Relaxed structures: P63/mmc Re(10-10) on P42/mnm GeO2(100)

1 cell of Re(10-10) on 1 of GeO2(100), with [1-210] along [001]; the film is strained by +4.5% and −1.1% in the plane and −1.0% along its normal. The learned potential PET-MAD placed the film on the substrate, for up to three pairs of terminations. DFT then relaxed up to 6 Å on each side of the interface, with the rest of the substrate held and the rest of the film rigid, and the same atoms of each slab alone.

The interface (8 Ge, 16 O and 10 Re atoms), relaxed in r2SCAN+rVV10:
34
Lattice="2.8753 0 0 0 4.3996 0 0 0 43.2" pbc="T T F"
O 2.874 1.603 7.224
Ge 1.437 2.125 8.196
O 0 3.203 8.967
O 1.438 0.923 9.581
Ge 0 0.002 10.395
O 1.438 3.545 11.239
O 0 1.345 11.746
Ge 1.438 2.2 12.598
O 0 3.055 13.453
O 1.438 0.856 13.942
Ge 0 0 14.797
O 1.438 3.544 15.653
O 0 1.344 16.142
Ge 1.438 2.2 16.997
O 0 3.055 17.853
O 1.438 0.856 18.341
Ge 0 0 19.197
O 1.438 3.552 20.061
O 0 1.347 20.542
Ge 1.438 2.212 21.391
O 2.875 3.033 22.285
O 1.438 0.834 22.731
Ge 0 0.052 23.607
O 1.435 2.284 25.016
Re 2.872 3.436 25.939
Re 1.435 1.277 26.782
Re 1.435 3.504 28.294
Re 2.872 1.274 29.043
Re 2.871 3.49 30.663
Re 1.434 1.287 31.401
Re 1.435 3.484 33.008
Re 2.872 1.282 33.789
Re 2.869 3.484 35.377
Re 1.434 1.281 35.965

The slab of P42/mnm GeO2(100) alone (8 Ge and 16 O atoms), relaxed in r2SCAN+rVV10:
24
Lattice="2.8753 0 0 0 4.3996 0 0 0 30.72" pbc="T T F"
O 2.874 1.603 6.686
Ge 1.437 2.125 7.659
O 0 3.203 8.429
O 1.438 0.923 9.043
Ge 0 0.002 9.857
O 1.438 3.545 10.702
O 0 1.345 11.209
Ge 1.438 2.2 12.06
O 0 3.055 12.916
O 1.438 0.856 13.404
Ge 0 0 14.26
O 1.438 3.544 15.116
O 0 1.344 15.604
Ge 1.438 2.2 16.46
O 0 3.055 17.315
O 1.438 0.856 17.804
Ge 0 0 18.659
O 1.438 3.541 19.506
O 0 1.343 20.013
Ge 1.438 2.2 20.86
O 0.001 3.12 21.672
O 1.438 0.998 22.281
Ge 0.001 4.319 23.056
O 1.439 3.792 24.023

The strained slab of P63/mmc Re(10-10) alone (10 Re atoms), relaxed in r2SCAN+rVV10:
10
Lattice="2.8753 0 0 0 4.3996 0 0 0 23.04" pbc="T T F"
Re 2.872 3.588 6.593
Re 1.434 1.389 7.194
Re 1.435 3.588 8.809
Re 2.872 1.388 9.533
Re 2.871 3.587 11.174
Re 1.434 1.389 11.887
Re 1.435 3.586 13.495
Re 2.872 1.384 14.275
Re 2.869 3.585 15.864
Re 1.434 1.383 16.452
